Relaxed surfaces of HgCuBeAlTe4 (I-4)

Miller indices refer to the conventional cell with roughly a = 6.0 Å, c = 12.2 Å. A slab's termination, or an adsorbate's site, needn't be the most stable one. Unless it was free, the lattice is the bulk crystal's, which may come from another functional.

A (102) slab (5 Al, 5 Be, 5 Cu, 5 Hg and 20 Te atoms), relaxed in r2SCAN+rVV10 with the first 8 atoms held:
40
Lattice="6.0019 0 0 0 17.1141 0 0 0 23.1009" pbc="T T F"
Te 1.533 4.51 11.408
Te 1.319 0.262 11.646
Al 3.001 2.311 11.603
Cu 3.001 6.59 11.603
Be 3.001 10.868 11.603
Hg 3.001 15.147 11.603
Te 1.682 8.773 11.693
Te 1.468 12.813 11.666
Te 1.682 8.657 6.855
Te 1.399 16.907 7.059
Te 1.152 4.505 7.335
Te 1.369 13.025 7.29
Hg 2.556 2.093 7.833
Cu 2.478 10.828 7.827
Be 2.546 15.028 7.919
Al 2.607 6.546 7.969
Cu 0.178 0.143 9.309
Hg 0.234 8.897 9.255
Te 4.53 15.221 9.279
Be 5.956 4.401 9.492
Te 4.309 10.92 9.523
Al 5.95 12.99 9.454
Te 4.705 2.29 9.556
Te 4.601 6.477 9.586
Te 4.597 11.001 13.537
Be 5.941 0.249 13.745
Te 4.414 6.572 13.736
Al 5.927 8.717 13.701
Te 4.46 2.195 13.787
Te 4.714 15.19 13.839
Cu 0.21 13.052 13.919
Hg 0.329 4.318 14.002
Al 2.519 15.28 15.213
Be 2.624 6.586 15.321
Cu 2.515 2.437 15.352
Hg 2.549 10.88 15.359
Te 1.23 0.299 15.815
Te 1.269 8.506 15.959
Te 1.381 13.212 16.225
Te 1.778 4.63 16.322

A (100) slab (4 Al, 4 Be, 4 Cu, 4 Hg and 16 Te atoms), relaxed in r2SCAN+rVV10:
32
Lattice="6.0019 0 0 0 12.1984 0 0 0 26.1984" pbc="T T F"
Te 0.935 1.094 7.229
Te 4.947 11.249 7.37
Hg 4.212 4.703 8.397
Cu 2.932 0.152 8.573
Al 5.99 2.881 8.933
Be 5.711 9.816 9.125
Te 4.557 7.84 9.857
Te 1.708 10.664 10.048
Te 1.608 4.547 10.134
Te 4.154 1.606 10.284
Cu 5.981 6.218 11.326
Al 3.126 9.129 11.645
Hg 0.029 0.03 11.695
Be 2.9 3.15 11.7
Te 4.565 4.562 12.817
Te 1.315 7.751 12.944
Te 1.686 1.651 13.254
Te 4.438 10.661 13.381
Hg 2.972 6.129 14.504
Be 0.1 9.249 14.499
Al 5.877 3.03 14.553
Cu 3.022 0.119 14.872
Te 4.849 7.705 15.915
Te 1.393 10.646 16.065
Te 1.293 4.565 16.15
Te 4.446 1.741 16.342
Be 3.292 3.717 17.073
Al 3.013 8.98 17.265
Cu 0.069 6.251 17.625
Hg 4.791 10.802 17.801
Te 4.056 5.15 18.828
Te 2.066 7.193 18.969

A (102) slab (10 Al, 10 Be, 10 Cu, 10 Hg and 40 Te atoms), relaxed in r2SCAN+rVV10 with the first 32 atoms held:
80
Lattice="6.0019 0 0 0 34.2282 0 0 0 24.9549" pbc="T T F"
Te 1.533 4.51 11.408
Te 1.533 21.624 11.408
Te 1.319 0.262 11.646
Al 3.001 2.311 11.603
Cu 3.001 6.59 11.603
Be 3.001 10.868 11.603
Hg 3.001 15.147 11.603
Te 1.319 17.376 11.646
Al 3.001 19.425 11.603
Cu 3.001 23.704 11.603
Be 3.001 27.982 11.603
Hg 3.001 32.261 11.603
Te 1.682 8.773 11.693
Te 1.468 12.813 11.666
Te 1.682 25.888 11.693
Te 1.468 29.927 11.666
Te 4.534 10.962 13.547
Te 4.534 28.076 13.547
Be 0 0.206 13.742
Hg 0 4.485 13.742
Al 0 8.763 13.742
Cu 0 13.042 13.742
Be 0 17.32 13.742
Hg 0 21.599 13.742
Al 0 25.878 13.742
Cu 0 30.156 13.742
Te 4.469 2.151 13.805
Te 4.32 6.714 13.785
Te 4.682 15.226 13.832
Te 4.469 19.265 13.805
Te 4.32 23.829 13.785
Te 4.682 32.34 13.832
Te 1.656 8.672 6.916
Te 1.4 16.933 7.094
Te 1.368 33.997 7.089
Te 1.172 4.503 7.301
Te 1.386 13.058 7.256
Te 1.284 30.119 7.256
Te 1.232 21.79 7.43
Hg 2.541 2.079 7.822
Cu 2.484 10.862 7.823
Hg 2.459 19.302 7.823
Be 2.569 15.054 7.926
Be 2.512 32.114 7.936
Al 2.604 6.546 7.986
Cu 2.739 28.484 8.322
Hg 1.803 25.897 8.413
Al 2.43 23.371 9.112
Cu 0.13 0.094 9.334
Hg 0.166 8.878 9.29
Te 4.543 15.225 9.29
Cu 0.148 17.279 9.325
Te 4.508 32.257 9.266
Al 5.984 12.999 9.438
Te 4.697 2.272 9.545
Be 5.99 4.377 9.467
Te 4.31 10.949 9.526
Te 4.667 19.419 9.54
Be 5.87 21.55 9.481
Al 5.897 29.987 9.493
Te 4.605 6.439 9.599
Te 4.87 23.754 9.676
Te 4.589 27.706 9.683
Al 2.51 15.337 15.236
Al 2.5 32.359 15.241
Cu 2.489 2.403 15.316
Be 2.516 6.566 15.344
Cu 2.498 19.649 15.326
Hg 2.501 10.907 15.406
Be 3.016 23.68 15.743
Hg 2.827 27.975 15.728
Te 1.254 17.477 15.838
Te 1.231 0.269 15.854
Te 1.245 8.52 16.041
Te 1.558 4.588 16.104
Te 1.273 13.256 16.078
Te 1.594 21.841 16.122
Te 1.302 30.246 16.066
Te 0.416 25.939 16.409
Te 3.635 25.56 17.158

A (110) slab (3 Al, 3 Be, 3 Cu, 3 Hg and 12 Te atoms), relaxed in r2SCAN+rVV10 with the first 8 atoms held:
24
Lattice="7.4304 0 0 -2.5824 6.9672 0 0 0 25.126" pbc="T T F"
Te 2.22 6.026 11.374
Hg 0 0 11.479
Cu 2.424 3.484 11.479
Te -0.031 2.791 11.584
Te 3.813 2.645 13.45
Al 3.715 0 13.601
Be -1.291 3.484 13.601
Te -1.313 5.956 13.752
Te -0.307 2.589 7.076
Te 2.222 6.463 7.207
Hg 2.061 3.827 7.735
Cu 7.066 0.237 7.905
Te -1.167 6.093 9.231
Be 3.753 0.008 9.292
Al 6.149 3.431 9.31
Te 3.696 2.468 9.518
Te -0.256 2.47 15.605
Hg 2.356 3.405 15.725
Te 2.398 6.264 15.831
Cu -2.448 6.608 15.973
Al 5.695 4.117 17.007
Be 3.473 0.43 17.31
Te 3.755 2.692 18.138
Te -1.114 6.371 18.171

A (001) slab (3 Al, 3 Be, 3 Cu, 3 Hg and 12 Te atoms), relaxed in r2SCAN+rVV10 with the first 14 atoms held:
24
Lattice="6.0019 0 0 0 6.0019 0 0 0 32.5576" pbc="T T F"
Te 4.682 1.468 11.61
Te 1.319 4.534 11.61
Cu 0 0 13.229
Hg 3.001 3.001 13.229
Te 1.468 1.319 14.849
Te 4.534 4.682 14.849
Be 3.001 0 16.279
Al 0 3.001 16.279
Te 4.32 1.533 17.709
Te 1.682 4.469 17.709
Hg 0 0 19.328
Cu 3.001 3.001 19.328
Te 1.533 1.682 20.948
Te 4.469 4.32 20.948
Hg 0 0 8.199
Te 1.773 1.907 8.701
Te 4.229 4.095 8.701
Al 3.001 0 10.193
Be 0 3.001 10.182
Be 0 3.001 22.435
Al 3.001 0 22.487
Te 4.4 1.758 23.896
Te 1.602 4.244 23.896
Cu 0 0 24.045

A (001) slab (3 Al, 3 Be, 3 Cu, 3 Hg and 12 Te atoms), relaxed in r2SCAN+rVV10 with the first 14 atoms held:
24
Lattice="6.0019 0 0 0 6.0019 0 0 0 32.5576" pbc="T T F"
Te 4.682 1.468 11.61
Te 1.319 4.534 11.61
Cu 0 0 13.229
Hg 3.001 3.001 13.229
Te 1.468 1.319 14.849
Te 4.534 4.682 14.849
Be 3.001 0 16.279
Al 0 3.001 16.279
Te 4.32 1.533 17.709
Te 1.682 4.469 17.709
Hg 0 0 19.328
Cu 3.001 3.001 19.328
Te 1.533 1.682 20.948
Te 4.469 4.32 20.948
Hg 0 0 8.153
Te 1.79 1.914 8.694
Te 4.212 4.088 8.694
Al 3.001 0 10.192
Be 0 3.001 10.176
Be 0 3.001 22.442
Al 3.001 0 22.481
Cu 0 0 23.904
Te 4.391 1.759 23.898
Te 1.611 4.243 23.898
